Relaxed structures from a DFT study of O on N's site in InAl7N8 (Cm)

They can include metastable forms and reference structures, such as a clean host or a free molecule. Learned potentials proposed many of the starting structures, and made any amorphous part.

A periodic cell (Al28In4N31O, charge +1), relaxed in HSE06:
64
Lattice="-5.0701 6.3149 5.4776 5.0701 6.3149 -5.4776 -5.1002 6.3149 -5.4806" pbc="T T T"
Al -0.03 11.029 -8.199
N -0.732 9.475 -7.428
Al -2.625 9.467 -7.309
Al -2.525 12.619 -7.302
N -0.603 12.636 -7.315
Al -2.631 15.795 -7.305
N -2.987 6.328 -5.464
In 0.012 9.48 -5.488
N 2.133 9.461 -5.463
In -5.092 12.632 -5.484
N -2.987 12.627 -5.474
N -3.17 15.793 -5.455
Al -0.03 6.314 -5.441
N 1.941 6.32 -5.446
N -3.187 9.457 -5.445
Al -0.037 12.634 -5.445
Al -5.123 15.782 -5.442
N -0.649 7.792 -4.471
Al -2.524 7.896 -4.523
Al 2.477 7.891 -4.518
O -5.769 8.009 -4.463
N -5.751 10.93 -4.468
Al -2.552 11.053 -4.524
N -0.669 11.158 -4.477
Al -2.552 14.208 -4.528
N -5.756 14.316 -4.468
N -5.756 17.274 -4.466
N -3.186 4.714 -2.711
N 1.893 4.749 -2.712
Al -0.021 4.756 -2.726
Al -5.096 7.911 -2.686
N -3.202 7.91 -2.733
Al -0.016 7.876 -2.719
N 1.914 7.874 -2.717
Al -5.1 11.037 -2.724
N -3.186 11.036 -2.715
Al -0.022 11.068 -2.733
Al -5.107 14.228 -2.723
N -3.19 14.227 -2.716
N -0.718 6.316 -1.956
N -5.808 9.466 -1.98
N -0.72 12.644 -1.954
N -0.582 3.148 -1.808
Al -2.504 3.151 -1.832
Al -2.608 6.31 -1.829
Al -2.503 9.476 -1.83
N -0.581 9.474 -1.818
Al -7.583 12.635 -1.832
N -5.663 12.627 -1.812
Al -2.615 12.634 -1.834
Al -0.011 3.196 0.01
N -3.154 6.311 0.023
In -5.076 9.474 -0.018
N -2.969 9.472 0
In 0.034 12.579 -0.042
Al -2.533 4.741 0.959
N -5.74 7.792 1.001
Al -2.537 7.894 0.95
Al -7.615 11.048 0.959
Al -2.54 11.041 0.958
N -5.736 11.156 1.003
Al -5.083 7.88 2.74
N -3.176 4.76 2.766
N -3.171 7.875 2.762

A periodic cell (Al28In4N31O, charge -1), relaxed in HSE06:
64
Lattice="-5.0701 6.3149 5.4776 5.0701 6.3149 -5.4776 -5.1002 6.3149 -5.4806" pbc="T T T"
Al -0.034 11.063 -8.263
N -0.729 9.484 -7.503
Al -2.616 9.471 -7.333
Al -2.537 12.623 -7.301
N -0.61 12.637 -7.301
Al -2.617 15.773 -7.31
N 1.866 6.327 -5.457
In -4.963 6.512 -5.487
N -3.108 9.513 -5.477
In -0.082 9.471 -5.526
N 2.024 9.469 -5.514
In -5.091 12.601 -5.488
N -2.983 12.628 -5.472
N -3.163 15.762 -5.46
Al -5.093 9.314 -5.443
Al -0.025 12.626 -5.442
Al -2.635 7.842 -4.593
N -0.697 7.791 -4.472
Al 2.337 7.914 -4.498
N -5.728 10.886 -4.508
Al -2.534 11.059 -4.53
N -0.655 11.16 -4.481
Al -2.536 14.197 -4.533
N -5.736 14.326 -4.508
N -5.72 17.35 -4.542
O -6.137 8.275 -4.186
Al -5.094 11.013 -2.753
Al -5.084 14.23 -2.766
N -3.191 4.717 -2.741
Al -0.012 4.737 -2.707
N 1.908 4.755 -2.729
Al -5.138 7.92 -2.714
N -3.211 7.916 -2.722
Al -0.075 7.866 -2.719
N 1.82 7.857 -2.668
N -3.184 11.026 -2.725
Al -0.017 11.059 -2.733
N -3.175 14.221 -2.732
N -0.738 6.297 -1.954
N -0.729 12.582 -1.961
N -5.786 9.488 -1.904
Al -7.546 12.591 -1.89
N -5.629 12.629 -1.894
N -0.602 3.147 -1.816
Al -2.518 3.155 -1.842
Al -2.622 6.309 -1.847
Al -2.503 9.475 -1.842
N -0.592 9.47 -1.831
Al -2.606 12.623 -1.82
N -7.829 12.512 -0.08
N -3.142 6.307 0.013
In -5.031 9.456 0.02
N -2.932 9.484 0.001
Al -0.018 9.511 0.013
Al -5.219 12.609 0.015
Al -2.521 4.692 0.919
Al -2.515 7.895 0.937
Al -7.579 11.007 0.933
Al -2.51 11.09 0.926
N -5.723 7.773 1.02
N -5.7 11.116 1.04
N -3.163 4.719 2.721
N -3.161 7.862 2.743
Al -5.092 7.844 2.793

A periodic cell (Al28In4N31O, net moment 1 μB), relaxed in HSE06:
64
Lattice="-5.0701 6.3149 5.4776 5.0701 6.3149 -5.4776 -5.1002 6.3149 -5.4806" pbc="T T T"
Al -0.032 11.05 -8.229
N -0.732 9.482 -7.466
Al -2.622 9.468 -7.318
Al -2.526 12.621 -7.295
N -0.602 12.638 -7.294
Al -2.623 15.788 -7.296
Al -0.065 6.308 -5.45
In -5.021 6.408 -5.522
Al -5.104 9.418 -5.465
N -3.152 9.478 -5.453
In -0.023 9.475 -5.51
N 2.09 9.463 -5.482
In -5.09 12.619 -5.481
N -2.983 12.627 -5.467
Al -5.119 15.811 -5.451
N -3.165 15.776 -5.451
N 1.91 6.327 -5.448
Al -0.03 12.628 -5.432
Al -2.556 7.869 -4.553
N -0.663 7.792 -4.471
Al 2.423 7.903 -4.501
N -5.74 10.905 -4.488
Al -2.542 11.054 -4.521
N -0.661 11.152 -4.479
Al -2.54 14.203 -4.523
N -5.744 14.326 -4.484
N -5.73 17.326 -4.507
O -5.939 8.134 -4.299
N -3.188 4.717 -2.723
Al -0.014 4.755 -2.721
N 1.906 4.754 -2.717
Al -5.115 7.919 -2.67
N -3.208 7.908 -2.731
Al -0.036 7.874 -2.718
N 1.878 7.869 -2.689
Al -5.099 11.024 -2.735
N -3.189 11.026 -2.717
Al -0.017 11.055 -2.733
Al -5.094 14.231 -2.742
N -3.182 14.225 -2.717
N -0.722 6.312 -1.954
N -0.734 12.596 -1.979
N -5.797 9.48 -1.929
Al -7.562 12.614 -1.851
Al -2.509 3.157 -1.836
N -0.592 3.161 -1.819
Al -2.611 6.307 -1.834
Al -2.5 9.474 -1.835
N -0.583 9.467 -1.822
N -5.643 12.629 -1.846
Al -2.61 12.625 -1.83
N -3.146 6.311 0.021
In -5.05 9.469 0.015
N -2.945 9.478 0.001
N -7.952 12.578 -0.022
Al -2.526 4.721 0.943
Al -2.523 7.896 0.948
Al -7.598 11.029 0.95
Al -2.517 11.067 0.943
N -5.728 7.783 1.019
N -5.718 11.147 1.019
N -3.165 4.741 2.749
Al -5.086 7.858 2.78
N -3.161 7.867 2.756

A periodic cell (Al28In4N31O, charge +1), relaxed in DD-RSH-CAM:
64
Lattice="-5.0701 6.3149 5.4776 5.0701 6.3149 -5.4776 -5.1002 6.3149 -5.4806" pbc="T T T"
Al -0.031 11.028 -8.2
N -0.732 9.475 -7.43
Al -2.623 9.467 -7.311
Al -2.526 12.619 -7.301
N -0.604 12.636 -7.315
Al -2.629 15.795 -7.306
N -2.987 6.328 -5.464
In 0.01 9.48 -5.487
N 2.134 9.461 -5.463
In -5.095 12.632 -5.483
N -2.986 12.627 -5.474
N -3.168 15.793 -5.454
Al -0.03 6.314 -5.439
N 1.943 6.32 -5.446
N -3.185 9.457 -5.445
Al -0.038 12.634 -5.443
Al -5.124 15.782 -5.441
N -0.649 7.79 -4.47
Al -2.522 7.894 -4.523
Al 2.479 7.893 -4.518
O -5.769 8.011 -4.462
N -5.751 10.927 -4.467
Al -2.55 11.055 -4.524
N -0.67 11.161 -4.476
Al -2.551 14.206 -4.528
N -5.756 14.318 -4.467
N -5.756 17.272 -4.465
N -3.186 4.714 -2.712
N 1.893 4.749 -2.713
Al -0.022 4.757 -2.727
Al -5.097 7.912 -2.687
N -3.203 7.909 -2.733
Al -0.017 7.875 -2.72
N 1.914 7.874 -2.717
Al -5.101 11.036 -2.725
N -3.186 11.036 -2.716
Al -0.023 11.07 -2.734
Al -5.108 14.229 -2.725
N -3.191 14.226 -2.717
N -0.718 6.316 -1.957
N -5.808 9.466 -1.982
N -0.72 12.644 -1.955
N -0.583 3.148 -1.808
Al -2.504 3.151 -1.831
Al -2.607 6.31 -1.83
Al -2.504 9.476 -1.829
N -0.582 9.474 -1.818
Al -7.584 12.635 -1.831
N -5.664 12.627 -1.812
Al -2.613 12.634 -1.835
Al -0.012 3.196 0.012
N -3.152 6.311 0.023
In -5.079 9.474 -0.017
N -2.969 9.472 0
In 0.032 12.579 -0.041
Al -2.531 4.739 0.959
N -5.74 7.789 1.002
Al -2.535 7.897 0.95
Al -2.538 11.039 0.958
Al -7.613 11.05 0.959
N -5.736 11.158 1.004
Al -5.084 7.879 2.739
N -3.176 4.76 2.766
N -3.172 7.875 2.761

A periodic cell (Al28In4N31O, charge -1), relaxed in DD-RSH-CAM:
64
Lattice="-5.0701 6.3149 5.4776 5.0701 6.3149 -5.4776 -5.1002 6.3149 -5.4806" pbc="T T T"
Al -0.034 11.061 -8.261
N -0.727 9.483 -7.502
Al -2.614 9.472 -7.333
Al -2.539 12.624 -7.3
N -0.613 12.637 -7.302
Al -2.617 15.775 -7.31
Al -0.146 6.297 -5.459
N 1.873 6.329 -5.455
In -4.967 6.499 -5.49
N -3.106 9.514 -5.476
In -0.08 9.47 -5.523
N 2.029 9.469 -5.511
N -2.984 12.629 -5.472
N -3.162 15.763 -5.459
Al -5.097 9.317 -5.44
Al -0.027 12.627 -5.44
Al -2.633 7.843 -4.591
N -0.698 7.789 -4.471
Al 2.352 7.916 -4.496
N -5.731 10.884 -4.505
Al -2.532 11.061 -4.531
N -0.656 11.162 -4.482
Al -2.535 14.196 -4.532
N -5.737 14.325 -4.506
N -5.722 17.34 -4.537
O -6.128 8.265 -4.192
Al -5.094 11.013 -2.752
Al -5.086 14.231 -2.766
N -3.19 4.718 -2.741
Al -0.014 4.74 -2.711
N 1.907 4.755 -2.728
Al -5.143 7.921 -2.719
N -3.213 7.917 -2.721
Al -0.072 7.866 -2.721
N 1.823 7.86 -2.671
N -3.184 11.027 -2.726
Al -0.018 11.059 -2.736
N -3.177 14.221 -2.731
N -0.737 6.299 -1.957
N -0.728 12.582 -1.966
N -5.788 9.488 -1.91
Al -7.545 12.593 -1.887
N -5.631 12.628 -1.891
N -0.603 3.149 -1.817
Al -2.519 3.155 -1.84
Al -2.621 6.31 -1.849
Al -2.503 9.475 -1.84
N -0.593 9.469 -1.832
Al -2.605 12.623 -1.821
N -7.835 12.515 -0.078
N -3.141 6.308 0.012
In 0.006 6.285 -0.007
In -5.036 9.456 0.018
N -2.934 9.484 0.001
Al -0.019 9.506 0.015
Al -2.521 4.692 0.921
Al -2.514 7.897 0.937
Al -7.577 11.01 0.933
Al -2.51 11.086 0.927
N -5.724 7.772 1.021
N -5.702 11.12 1.037
N -3.163 4.721 2.723
N -3.16 7.864 2.743
Al -5.092 7.844 2.792

A periodic cell (Al28In4N31O, net moment 1 μB), relaxed in DD-RSH-CAM:
64
Lattice="-5.0701 6.3149 5.4776 5.0701 6.3149 -5.4776 -5.1002 6.3149 -5.4806" pbc="T T T"
Al -0.032 11.048 -8.227
N -0.731 9.48 -7.466
Al -2.62 9.468 -7.319
Al -2.525 12.622 -7.294
N -0.602 12.639 -7.296
Al -2.621 15.789 -7.297
In -5.027 6.398 -5.522
Al -5.106 9.418 -5.461
N -3.15 9.48 -5.452
In -0.024 9.476 -5.507
N 2.092 9.461 -5.48
In -5.093 12.619 -5.481
N -2.983 12.628 -5.468
N -3.164 15.777 -5.451
Al -0.064 6.309 -5.448
N 1.914 6.328 -5.447
Al -0.031 12.629 -5.431
Al -5.12 15.809 -5.449
Al -2.554 7.87 -4.552
N -0.663 7.79 -4.47
Al 2.435 7.904 -4.5
N -5.741 10.903 -4.486
Al -2.54 11.057 -4.521
N -0.661 11.155 -4.478
Al -2.54 14.202 -4.523
N -5.745 14.327 -4.482
N -5.733 17.319 -4.502
O -5.932 8.126 -4.305
N -3.188 4.718 -2.722
Al -0.015 4.756 -2.723
N 1.905 4.755 -2.717
Al -5.119 7.92 -2.678
N -3.21 7.907 -2.731
Al -0.034 7.874 -2.719
N 1.88 7.871 -2.693
Al -5.099 11.023 -2.736
N -3.189 11.028 -2.717
Al -0.018 11.057 -2.734
Al -5.095 14.231 -2.742
N -3.182 14.225 -2.718
N -0.722 6.313 -1.957
N -0.733 12.598 -1.981
N -5.797 9.479 -1.934
Al -2.508 3.157 -1.834
N -0.593 3.162 -1.819
Al -2.609 6.307 -1.835
Al -2.501 9.475 -1.834
N -0.584 9.467 -1.823
Al -7.563 12.615 -1.848
N -5.645 12.628 -1.845
Al -2.608 12.625 -1.831
N -3.144 6.311 0.021
In -5.054 9.47 0.014
N -2.947 9.477 0.001
N -7.957 12.581 -0.02
Al -2.526 4.718 0.944
Al -2.522 7.898 0.949
Al -7.598 11.032 0.949
Al -2.517 11.064 0.944
N -5.729 7.782 1.019
N -5.72 11.15 1.019
N -3.166 4.741 2.75
Al -5.086 7.859 2.778
N -3.161 7.868 2.757
